Relaxed structures from a DFT study of the fcc Cu(111) / 7 atomic planes of N-terminated rock-salt TiN(111) / fcc Cu(111) junction

They can include metastable forms and reference structures, such as a clean host or a free molecule. Learned potentials proposed many of the starting structures, and made any amorphous part.

The stack (Cu130N36Ti27), relaxed in r2SCAN under constraints:
193
Lattice="9.0703 0 0 -4.5351 7.8551 0 0 0 41" pbc="T T F"
Cu 5.233 0.201 6.5
Cu 2.791 0.806 6.5
Cu 0.349 1.41 6.5
Cu 6.977 2.014 6.5
Cu 4.535 2.618 6.5
Cu 2.093 3.223 6.5
Cu -0.349 3.827 6.5
Cu 6.279 4.431 6.5
Cu 3.837 5.035 6.5
Cu 1.395 5.64 6.5
Cu -1.047 6.244 6.5
Cu -3.489 6.848 6.5
Cu 3.14 7.452 6.5
Cu 1.395 0.403 8.572
Cu 8.024 1.007 8.572
Cu 5.582 1.611 8.572
Cu 3.14 2.216 8.572
Cu 0.698 2.82 8.572
Cu -1.744 3.424 8.572
Cu 4.884 4.028 8.572
Cu 2.442 4.632 8.572
Cu 0 5.237 8.572
Cu -2.442 5.841 8.572
Cu 4.186 6.445 8.572
Cu 1.744 7.049 8.572
Cu -0.698 7.654 8.572
Cu 9.059 0 10.638
Cu 6.619 0.596 10.644
Cu 4.172 1.197 10.635
Cu 1.728 1.815 10.637
Cu -0.711 2.416 10.637
Cu 5.922 3.005 10.639
Cu 3.485 3.616 10.637
Cu 1.045 4.232 10.633
Cu -1.404 4.83 10.626
Cu 5.228 5.429 10.628
Cu 2.791 6.038 10.639
Cu 0.342 6.641 10.634
Cu -2.109 7.248 10.628
Cu 5.205 0.199 12.718
Cu 2.738 0.812 12.703
Cu 0.316 1.423 12.722
Cu 6.966 1.991 12.737
Cu 4.516 2.578 12.72
Cu 2.091 3.237 12.713
Cu -0.342 3.843 12.696
Cu 6.276 4.4 12.694
Cu 3.838 5.011 12.709
Cu 1.404 5.657 12.717
Cu -1.074 6.252 12.693
Cu -3.521 6.83 12.7
Cu 3.131 7.452 12.729
Cu 1.314 0.349 14.745
Cu -1.66 3.405 14.723
Cu 4.889 3.949 14.732
Cu -0.003 5.314 14.711
Cu -2.488 5.787 14.707
Cu -0.795 7.709 14.726
Cu 5.583 1.627 14.84
Cu 3.09 2.221 14.802
Cu 0.741 2.844 14.759
Cu 2.425 4.651 14.807
Cu 4.121 6.36 14.775
Cu 1.69 7.123 14.789
Cu 8.049 0.981 14.866
N 0.31 0.412 16.487
N 3.336 0.431 16.54
N 6.355 0.43 16.468
N 1.844 3.026 16.458
N 4.847 3.026 16.497
N 3.32 5.637 16.489
N -1.198 3.029 16.558
N 0.316 5.649 16.572
N -2.716 5.656 16.597
Ti 0.324 2.182 17.505
Ti 6.348 2.167 17.509
Ti -1.197 4.777 17.465
Ti 1.828 4.766 17.535
Ti 4.847 4.766 17.486
Ti -2.707 7.406 17.48
Ti 0.302 7.389 17.479
Ti 3.337 7.394 17.455
Ti 3.329 2.162 17.555
N 1.817 1.282 18.808
N 4.856 1.285 18.814
N 7.868 1.274 18.807
N 0.311 3.901 18.808
N 3.341 3.91 18.807
N 6.353 3.902 18.826
N -1.202 6.53 18.828
N 1.829 6.536 18.808
N 4.835 6.527 18.818
Ti 0.315 0.423 20.01
Ti 3.339 0.427 20.022
Ti 6.354 0.409 20.015
Ti -1.188 3.028 20.009
Ti 1.826 3.034 20.013
Ti 4.831 3.038 20.025
Ti 0.312 5.636 20.009
Ti 3.327 5.639 20.017
Ti -2.712 5.653 20.019
N 0.307 2.154 21.217
N 3.333 2.158 21.224
N 6.362 2.163 21.203
N -1.211 4.78 21.219
N 1.826 4.782 21.224
N 4.849 4.792 21.226
N -2.716 7.384 21.221
N 0.308 7.386 21.209
N 3.345 7.393 21.21
Ti 1.818 1.302 22.494
Ti 0.318 3.905 22.474
Ti 3.322 3.888 22.509
Ti 6.363 3.897 22.541
Ti 1.818 6.513 22.543
Ti 4.84 1.288 22.563
Ti 7.867 1.296 22.557
Ti -1.189 6.529 22.551
Ti 4.838 6.524 22.57
N 6.358 0.407 23.43
N 0.327 0.432 23.525
N 3.328 0.411 23.478
N -1.198 3.037 23.503
N 4.84 3.036 23.468
N 0.311 5.624 23.511
N 3.335 5.652 23.539
N 1.809 3.034 23.583
N -2.716 5.644 23.574
Cu 1.262 1.597 25.202
Cu 0.583 4.011 25.218
Cu -1.93 4.602 25.22
Cu 4.706 5.239 25.173
Cu -2.544 6.974 25.2
Cu 6.176 0.404 25.326
Cu 3.695 0.893 25.311
Cu -1.216 2.275 25.307
Cu 5.344 2.795 25.31
Cu 2.953 3.371 25.264
Cu 2.374 5.852 25.29
Cu -0.066 6.354 25.293
Cu 4.105 7.723 25.274
Cu 2.273 0.562 27.3
Cu -0.151 1.21 27.322
Cu 6.478 1.807 27.337
Cu 4.022 2.366 27.333
Cu 1.589 2.987 27.309
Cu -0.837 3.641 27.312
Cu 5.781 4.214 27.303
Cu 3.368 4.788 27.309
Cu 0.941 5.407 27.326
Cu -1.53 6.024 27.307
Cu 5.093 6.617 27.297
Cu 2.674 7.235 27.332
Cu 0.22 7.815 27.335
Cu 0.893 0.175 29.388
Cu 7.527 0.783 29.402
Cu 5.086 1.381 29.403
Cu 2.635 1.981 29.391
Cu 0.197 2.599 29.392
Cu 6.831 3.206 29.393
Cu 4.392 3.794 29.394
Cu 1.953 4.399 29.391
Cu -0.491 5.018 29.393
Cu -2.936 5.616 29.385
Cu 3.697 6.212 29.391
Cu 1.257 6.821 29.401
Cu -1.196 7.428 29.391
Cu 6.126 0.37 31.456
Cu 3.684 0.974 31.456
Cu 1.242 1.579 31.456
Cu -1.2 2.183 31.456
Cu 5.428 2.787 31.456
Cu 2.986 3.391 31.456
Cu 0.544 3.996 31.456
Cu -1.898 4.6 31.456
Cu 4.73 5.204 31.456
Cu 2.288 5.808 31.456
Cu -0.154 6.413 31.456
Cu -2.596 7.017 31.456
Cu 4.032 7.621 31.456
Cu 2.288 0.572 33.528
Cu -0.154 1.176 33.528
Cu 6.474 1.78 33.528
Cu 4.032 2.384 33.528
Cu 1.59 2.989 33.528
Cu -0.852 3.593 33.528
Cu 5.777 4.197 33.528
Cu 3.335 4.801 33.528
Cu 0.893 5.406 33.528
Cu -1.549 6.01 33.528
Cu 5.079 6.614 33.528
Cu 2.637 7.218 33.528
Cu 0.195 7.822 33.528

The stack (Cu130N36Ti27), relaxed in r2SCAN under constraints:
193
Lattice="9.0703 0 0 -4.5351 7.8551 0 0 0 41" pbc="T T F"
Cu 5.233 0.201 6.5
Cu 2.791 0.806 6.5
Cu 0.349 1.41 6.5
Cu 6.977 2.014 6.5
Cu 4.535 2.618 6.5
Cu 2.093 3.223 6.5
Cu -0.349 3.827 6.5
Cu 6.279 4.431 6.5
Cu 3.837 5.035 6.5
Cu 1.395 5.64 6.5
Cu -1.047 6.244 6.5
Cu -3.489 6.848 6.5
Cu 3.14 7.452 6.5
Cu 1.395 0.403 8.572
Cu 8.024 1.007 8.572
Cu 5.582 1.611 8.572
Cu 3.14 2.216 8.572
Cu 0.698 2.82 8.572
Cu -1.744 3.424 8.572
Cu 4.884 4.028 8.572
Cu 2.442 4.632 8.572
Cu 0 5.237 8.572
Cu -2.442 5.841 8.572
Cu 4.186 6.445 8.572
Cu 1.744 7.049 8.572
Cu -0.698 7.654 8.572
Cu 6.615 0.595 10.634
Cu 4.174 1.211 10.635
Cu 1.735 1.809 10.637
Cu -0.702 2.399 10.637
Cu 5.932 3.015 10.636
Cu 3.488 3.628 10.628
Cu 1.041 4.224 10.625
Cu -1.395 4.825 10.63
Cu 5.236 5.434 10.637
Cu 2.783 6.038 10.629
Cu 0.336 6.645 10.63
Cu -2.1 7.249 10.64
Cu 4.528 7.845 10.642
Cu 5.187 0.211 12.706
Cu 2.771 0.814 12.72
Cu 0.342 1.377 12.733
Cu 6.964 1.981 12.717
Cu 4.542 2.637 12.704
Cu 2.105 3.23 12.693
Cu -0.347 3.789 12.693
Cu 6.292 4.419 12.711
Cu 3.843 5.056 12.703
Cu 1.37 5.641 12.692
Cu -1.07 6.227 12.708
Cu -3.489 6.845 12.729
Cu 3.109 7.451 12.71
Cu 3.211 2.239 14.748
Cu 0.782 2.781 14.719
Cu -1.743 3.348 14.745
Cu 2.443 4.689 14.704
Cu -0.045 5.157 14.71
Cu 1.65 7.08 14.721
Cu 8.017 1.018 14.832
Cu 5.553 1.621 14.798
Cu 4.879 4.077 14.763
Cu -2.495 5.778 14.812
Cu 4.136 6.532 14.763
Cu -0.752 7.592 14.766
Cu 1.441 0.389 14.852
N 4.193 2.287 16.488
N 7.185 2.293 16.473
N 5.673 4.905 16.48
N -1.877 7.533 16.464
N 1.147 7.549 16.539
N 4.157 7.557 16.484
N 1.143 2.297 16.553
N -0.37 4.917 16.58
N 2.662 4.909 16.587
Ti -0.378 1.424 17.515
Ti 2.661 1.44 17.484
Ti 5.677 1.426 17.545
Ti -1.868 4.03 17.5
Ti 1.147 4.042 17.472
Ti 4.177 4.039 17.509
Ti -3.39 6.658 17.458
Ti -0.361 6.666 17.486
Ti 2.647 6.656 17.478
N 1.147 0.547 18.796
N 4.165 0.552 18.808
N 7.195 0.555 18.815
N -0.373 3.167 18.819
N 2.663 3.165 18.816
N 5.683 3.172 18.814
N -1.889 5.791 18.802
N 1.145 5.793 18.823
N 4.174 5.794 18.805
Ti 1.139 2.294 20.007
Ti 4.168 2.29 20.027
Ti 7.187 2.304 20.034
Ti -0.37 4.923 20.011
Ti 2.66 4.909 20.014
Ti 5.681 4.914 20.011
Ti -1.879 7.541 19.99
Ti 1.151 7.539 20.019
Ti 4.174 7.528 20.001
N -0.371 1.423 21.216
N 2.659 1.422 21.214
N 5.681 1.431 21.23
N -1.881 4.039 21.223
N 1.143 4.037 21.204
N 4.18 4.042 21.219
N -3.39 6.662 21.209
N -0.373 6.665 21.207
N 2.661 6.666 21.207
Ti 4.164 0.537 22.519
Ti 7.199 0.55 22.531
Ti 1.153 0.555 22.485
Ti 2.658 3.165 22.541
Ti -1.886 5.797 22.497
Ti 4.163 5.801 22.536
Ti -0.357 3.179 22.552
Ti 5.675 3.178 22.562
Ti 1.144 5.786 22.552
N 2.66 4.912 23.432
N 1.145 2.279 23.484
N 4.17 2.295 23.536
N -0.373 4.924 23.458
N 5.698 4.937 23.536
N 1.137 7.533 23.475
N 4.175 7.54 23.527
N 7.196 2.283 23.571
N -1.894 7.54 23.566
Cu 5.561 1.745 25.149
Cu 1.445 0.501 25.233
Cu 8.019 1.09 25.188
Cu -1.692 3.457 25.239
Cu -2.431 5.932 25.22
Cu 3.223 2.373 25.289
Cu 0.79 2.864 25.301
Cu 4.945 4.221 25.259
Cu 2.478 4.784 25.323
Cu -0.005 5.263 25.313
Cu 4.172 6.625 25.294
Cu 1.654 7.169 25.3
Cu -0.739 7.735 25.255
Cu 0.02 0.142 27.306
Cu 6.64 0.728 27.288
Cu 4.223 1.297 27.3
Cu 1.798 1.91 27.325
Cu -0.671 2.521 27.309
Cu 5.939 3.123 27.295
Cu 3.521 3.747 27.328
Cu 1.07 4.324 27.333
Cu -1.406 4.919 27.309
Cu 5.233 5.567 27.319
Cu 2.794 6.176 27.332
Cu 0.342 6.732 27.329
Cu -2.086 7.341 27.312
Cu 5.25 0.304 29.386
Cu 2.812 0.907 29.387
Cu 0.368 1.524 29.39
Cu 6.99 2.125 29.38
Cu 4.551 2.721 29.386
Cu 2.112 3.329 29.398
Cu -0.339 3.934 29.391
Cu 6.283 4.538 29.386
Cu 3.846 5.148 29.397
Cu 1.407 5.746 29.399
Cu -1.041 6.344 29.391
Cu -3.481 6.962 29.388
Cu 3.152 7.572 29.386
Cu 1.403 0.507 31.452
Cu 8.031 1.111 31.452
Cu 5.589 1.715 31.452
Cu 3.147 2.319 31.452
Cu 0.705 2.924 31.452
Cu -1.737 3.528 31.452
Cu 4.892 4.132 31.452
Cu 2.45 4.736 31.452
Cu 0.008 5.34 31.452
Cu -2.434 5.945 31.452
Cu 4.194 6.549 31.452
Cu 1.752 7.153 31.452
Cu -0.69 7.757 31.452
Cu 0.008 0.104 33.523
Cu 6.636 0.708 33.523
Cu 4.194 1.312 33.523
Cu 1.752 1.916 33.523
Cu -0.69 2.521 33.523
Cu 5.938 3.125 33.523
Cu 3.496 3.729 33.523
Cu 1.054 4.333 33.523
Cu -1.388 4.938 33.523
Cu 5.24 5.542 33.523
Cu 2.798 6.146 33.523
Cu 0.356 6.75 33.523
Cu -2.086 7.355 33.523

The stack (Cu130N36Ti27), relaxed in r2SCAN under constraints:
193
Lattice="9.0703 0 0 -4.5351 7.8551 0 0 0 41" pbc="T T F"
Cu 5.233 0.201 6.5
Cu 2.791 0.806 6.5
Cu 0.349 1.41 6.5
Cu 6.977 2.014 6.5
Cu 4.535 2.618 6.5
Cu 2.093 3.223 6.5
Cu -0.349 3.827 6.5
Cu 6.279 4.431 6.5
Cu 3.837 5.035 6.5
Cu 1.395 5.64 6.5
Cu -1.047 6.244 6.5
Cu -3.489 6.848 6.5
Cu 3.14 7.452 6.5
Cu 1.395 0.403 8.572
Cu 8.024 1.007 8.572
Cu 5.582 1.611 8.572
Cu 3.14 2.216 8.572
Cu 0.698 2.82 8.572
Cu -1.744 3.424 8.572
Cu 4.884 4.028 8.572
Cu 2.442 4.632 8.572
Cu 0 5.237 8.572
Cu -2.442 5.841 8.572
Cu 4.186 6.445 8.572
Cu 1.744 7.049 8.572
Cu -0.698 7.654 8.572
Cu 6.62 0.59 10.637
Cu 4.178 1.2 10.644
Cu 1.739 1.81 10.639
Cu -0.706 2.409 10.63
Cu 5.927 3.01 10.634
Cu 3.493 3.619 10.64
Cu 1.047 4.222 10.628
Cu -1.398 4.829 10.623
Cu 5.235 5.437 10.635
Cu 2.793 6.032 10.636
Cu 0.344 6.637 10.63
Cu -2.103 7.252 10.639
Cu 4.528 7.852 10.64
Cu 5.2 0.175 12.715
Cu 2.761 0.826 12.735
Cu 0.341 1.42 12.714
Cu 6.964 1.975 12.711
Cu 4.539 2.588 12.728
Cu 2.12 3.234 12.711
Cu -0.347 3.821 12.689
Cu 6.286 4.406 12.696
Cu 3.869 5.028 12.717
Cu 1.395 5.631 12.701
Cu -1.074 6.243 12.695
Cu -3.505 6.863 12.728
Cu 3.129 7.429 12.714
Cu 0.769 2.876 14.723
Cu -1.695 3.346 14.712
Cu 2.473 4.697 14.749
Cu -0.037 5.264 14.703
Cu -2.508 5.779 14.72
Cu 1.37 0.418 14.837
Cu 8.068 0.97 14.757
Cu 5.589 1.531 14.811
Cu 4.924 3.942 14.767
Cu 4.168 6.422 14.818
Cu 1.695 7.064 14.767
Cu -0.809 7.653 14.759
Cu 3.167 2.25 14.857
N -0.076 0.315 16.462
N 2.921 0.32 16.501
N 5.971 0.314 16.48
N 1.438 2.932 16.545
N 4.458 2.931 16.474
N -3.11 5.559 16.549
N 2.967 5.571 16.48
N -1.593 2.933 16.582
N -0.074 5.556 16.588
Ti 1.421 1.178 17.527
Ti 4.459 1.188 17.465
Ti 7.492 1.186 17.511
Ti -0.076 3.808 17.463
Ti 2.93 3.83 17.482
Ti 5.965 3.82 17.472
Ti -1.589 6.421 17.474
Ti 1.444 6.434 17.517
Ti 4.45 6.433 17.556
N -0.076 2.062 18.821
N 2.952 2.062 18.808
N 5.959 2.06 18.812
N -1.594 4.68 18.834
N 1.441 4.678 18.81
N 4.46 4.672 18.81
N -3.096 7.305 18.816
N -0.086 7.311 18.809
N 2.945 7.307 18.8
Ti -0.093 0.313 20.024
Ti 2.945 0.312 20.017
Ti 5.977 0.304 20.008
Ti -1.588 2.934 20.021
Ti 1.437 2.941 20.014
Ti 4.452 2.942 20.007
Ti -3.109 5.567 20.024
Ti -0.064 5.557 20.01
Ti 2.95 5.567 20.009
N 1.431 1.193 21.206
N 4.463 1.194 21.203
N 7.474 1.203 21.224
N -0.088 3.809 21.221
N 2.949 3.811 21.211
N 5.976 3.81 21.219
N -1.583 6.414 21.219
N 1.428 6.428 21.223
N 4.463 6.42 21.228
Ti 5.971 2.044 22.537
Ti 1.443 4.69 22.491
Ti 4.44 4.68 22.52
Ti -3.11 7.295 22.549
Ti -0.069 7.3 22.539
Ti 2.95 7.287 22.478
Ti -0.067 2.052 22.556
Ti 2.943 2.061 22.567
Ti -1.582 4.686 22.565
N 2.947 0.312 23.432
N -0.091 0.309 23.49
N 5.973 0.321 23.533
N 1.435 2.944 23.462
N 4.456 2.943 23.475
N -3.097 5.547 23.533
N -0.052 5.545 23.537
N -1.601 2.928 23.57
N 2.942 5.565 23.578
Cu 6.859 1.589 25.186
Cu -0.481 3.332 25.241
Cu 6.203 4.046 25.151
Cu 1.294 5.213 25.216
Cu 3.063 6.99 25.232
Cu 2.749 0.389 25.326
Cu 0.243 0.886 25.309
Cu 4.406 2.292 25.299
Cu 1.924 2.777 25.316
Cu 3.704 4.645 25.257
Cu -1.037 5.823 25.265
Cu -3.496 6.387 25.293
Cu 0.656 7.694 25.298
Cu 6.577 0.188 27.308
Cu 4.118 0.806 27.335
Cu 1.652 1.373 27.337
Cu -0.78 1.977 27.313
Cu 5.86 2.603 27.289
Cu 3.376 3.206 27.331
Cu 0.93 3.814 27.312
Cu -1.487 4.41 27.3
Cu 5.145 4.981 27.303
Cu 2.689 5.612 27.314
Cu 0.277 6.243 27.322
Cu -2.156 6.818 27.332
Cu 4.461 7.388 27.33
Cu 7.953 0.573 29.395
Cu 5.513 1.185 29.39
Cu 3.057 1.785 29.403
Cu 0.615 2.392 29.396
Cu 7.248 2.994 29.385
Cu 4.803 3.59 29.39
Cu 2.352 4.203 29.395
Cu -0.086 4.813 29.391
Cu -2.524 5.406 29.39
Cu 4.106 6.002 29.392
Cu 1.668 6.624 29.392
Cu -0.774 7.229 29.401
Cu -3.218 7.822 29.403
Cu 2.717 0.377 31.457
Cu 0.275 0.981 31.457
Cu 6.903 1.585 31.457
Cu 4.461 2.189 31.457
Cu 2.019 2.794 31.457
Cu -0.423 3.398 31.457
Cu 6.206 4.002 31.457
Cu 3.764 4.606 31.457
Cu 1.322 5.211 31.457
Cu -1.12 5.815 31.457
Cu -3.562 6.419 31.457
Cu 3.066 7.023 31.457
Cu 0.624 7.628 31.457
Cu 6.554 0.175 33.529
Cu 4.112 0.78 33.529
Cu 1.67 1.384 33.529
Cu -0.772 1.988 33.529
Cu 5.857 2.592 33.529
Cu 3.415 3.197 33.529
Cu 0.973 3.801 33.529
Cu -1.469 4.405 33.529
Cu 5.159 5.009 33.529
Cu 2.717 5.613 33.529
Cu 0.275 6.218 33.529
Cu -2.167 6.822 33.529
Cu 4.461 7.426 33.529

The stack (Cu129N36Ti27), relaxed in r2SCAN under constraints:
192
Lattice="9.0703 0 0 -4.5351 7.8551 0 0 0 41" pbc="T T F"
Cu 5.233 0.201 6.5
Cu 2.791 0.806 6.5
Cu 0.349 1.41 6.5
Cu 6.977 2.014 6.5
Cu 4.535 2.618 6.5
Cu 2.093 3.223 6.5
Cu -0.349 3.827 6.5
Cu 6.279 4.431 6.5
Cu 3.837 5.035 6.5
Cu 1.395 5.64 6.5
Cu -1.047 6.244 6.5
Cu -3.489 6.848 6.5
Cu 3.14 7.452 6.5
Cu 1.395 0.403 8.572
Cu 8.024 1.007 8.572
Cu 5.582 1.611 8.572
Cu 3.14 2.216 8.572
Cu 0.698 2.82 8.572
Cu -1.744 3.424 8.572
Cu 4.884 4.028 8.572
Cu 2.442 4.632 8.572
Cu 0 5.237 8.572
Cu -2.442 5.841 8.572
Cu 4.186 6.445 8.572
Cu 1.744 7.049 8.572
Cu -0.698 7.654 8.572
Cu 0.001 0.002 10.636
Cu 6.63 0.603 10.635
Cu 4.181 1.202 10.633
Cu 1.729 1.812 10.627
Cu -0.704 2.42 10.637
Cu 5.924 3.013 10.635
Cu 3.478 3.616 10.634
Cu 1.04 4.237 10.635
Cu -1.403 4.832 10.636
Cu 5.234 5.427 10.626
Cu 2.798 6.04 10.634
Cu 0.35 6.652 10.624
Cu -2.098 7.248 10.631
Cu 5.244 0.219 12.713
Cu 2.758 0.821 12.693
Cu 0.323 1.425 12.728
Cu 6.974 2.015 12.713
Cu 4.506 2.618 12.71
Cu 2.053 3.248 12.704
Cu -0.342 3.848 12.716
Cu 6.273 4.404 12.722
Cu 3.829 4.996 12.702
Cu 1.428 5.663 12.697
Cu -1.025 6.256 12.694
Cu -3.497 6.817 12.694
Cu 3.15 7.442 12.713
Cu 1.324 0.334 14.701
Cu 3.054 2.317 14.71
Cu 0.145 5.262 14.712
Cu -2.364 5.813 14.696
Cu 4.117 6.318 14.715
Cu -0.724 7.739 14.697
Cu 7.968 0.943 14.803
Cu 5.54 1.711 14.774
Cu 0.709 2.806 14.828
Cu -1.648 3.419 14.784
Cu 4.882 4.045 14.816
Cu 1.723 7.081 14.787
N 6.931 0.232 16.459
N 2.387 2.847 16.466
N -0.604 2.853 16.455
N 5.423 2.869 16.456
N 0.895 5.489 16.486
N 3.929 5.469 16.464
N 0.888 0.245 16.556
N 3.922 0.237 16.565
N -2.13 5.474 16.554
Ti 6.941 1.988 17.426
Ti 2.409 4.598 17.395
Ti -2.133 7.222 17.437
Ti 0.898 1.986 17.51
Ti 3.903 1.988 17.457
Ti -0.62 4.614 17.455
Ti 5.425 4.603 17.506
Ti 0.896 7.216 17.474
Ti 3.931 7.201 17.458
N -0.631 1.113 18.782
N 2.405 1.116 18.797
N 5.436 1.116 18.784
N -2.122 3.719 18.772
N 0.895 3.735 18.775
N 3.908 3.73 18.764
N -0.611 6.348 18.802
N 2.404 6.349 18.777
N -3.647 6.352 18.79
Ti 0.887 0.233 19.993
Ti 3.911 0.243 19.992
Ti 6.945 0.249 19.989
Ti -0.627 2.867 19.984
Ti 2.419 2.87 19.986
Ti 5.433 2.863 19.974
Ti -2.14 5.471 19.981
Ti 0.906 5.461 19.989
Ti 3.911 5.466 19.981
N 0.89 1.986 21.17
N 3.927 1.981 21.185
N 6.937 1.98 21.184
N -0.616 4.612 21.186
N 2.399 4.613 21.194
N 5.43 4.604 21.19
N -2.123 7.219 21.185
N 0.895 7.221 21.187
N 3.905 7.216 21.188
Ti -0.621 1.117 22.532
Ti 2.401 1.117 22.529
Ti 5.418 1.135 22.505
Ti -2.137 3.73 22.465
Ti 0.898 3.726 22.523
Ti 3.921 3.74 22.458
Ti -3.636 6.344 22.479
Ti -0.628 6.341 22.5
Ti 2.418 6.345 22.516
N 0.889 0.234 23.412
N -0.625 2.866 23.429
N 2.415 2.858 23.423
N 3.927 0.246 23.474
N 6.936 0.231 23.498
N 5.445 2.867 23.53
N -2.135 5.478 23.521
N 0.874 5.483 23.514
N 3.92 5.459 23.52
Cu 1.016 7.208 25.083
Cu 4.852 1.824 25.211
Cu 6.546 3.543 25.216
Cu 4.116 4.217 25.211
Cu 1.599 4.799 25.24
Cu -0.791 5.391 25.167
Cu -3.128 5.985 25.238
Cu 3.481 6.535 25.209
Cu 3.162 0.029 25.26
Cu 0.706 0.52 25.29
Cu 7.301 1.065 25.257
Cu 2.366 2.436 25.288
Cu -0.123 2.926 25.283
Cu 8.339 0.134 27.294
Cu 5.861 0.743 27.261
Cu 3.441 1.383 27.296
Cu 0.993 1.962 27.304
Cu 7.599 2.538 27.294
Cu 5.166 3.184 27.282
Cu 2.733 3.811 27.29
Cu 0.284 4.369 27.287
Cu -2.126 4.961 27.276
Cu 4.51 5.6 27.283
Cu 2.046 6.21 27.259
Cu -0.376 6.784 27.252
Cu -2.802 7.395 27.297
Cu 0.653 5.788 29.349
Cu 4.484 0.348 29.351
Cu 2.048 0.956 29.366
Cu -0.399 1.557 29.365
Cu 6.22 2.159 29.354
Cu 3.784 2.776 29.362
Cu 1.347 3.375 29.363
Cu -1.096 3.968 29.36
Cu 5.536 4.582 29.354
Cu 3.094 5.197 29.353
Cu -1.781 6.386 29.353
Cu 4.845 7 29.363
Cu 2.391 7.604 29.351
Cu 0.647 0.548 31.418
Cu 7.275 1.152 31.418
Cu 4.833 1.756 31.418
Cu 2.391 2.36 31.418
Cu -0.051 2.965 31.418
Cu 6.578 3.569 31.418
Cu 4.136 4.173 31.418
Cu 1.694 4.777 31.418
Cu -0.748 5.382 31.418
Cu -3.19 5.986 31.418
Cu 3.438 6.59 31.418
Cu 0.996 7.194 31.418
Cu -1.446 7.799 31.418
Cu 8.322 0.145 33.49
Cu 5.88 0.749 33.49
Cu 3.438 1.353 33.49
Cu 0.996 1.958 33.49
Cu -1.446 2.562 33.49
Cu 5.182 3.166 33.49
Cu 2.74 3.77 33.49
Cu 0.298 4.375 33.49
Cu -2.144 4.979 33.49
Cu 4.485 5.583 33.49
Cu 2.043 6.187 33.49
Cu -0.399 6.792 33.49
Cu -2.841 7.396 33.49
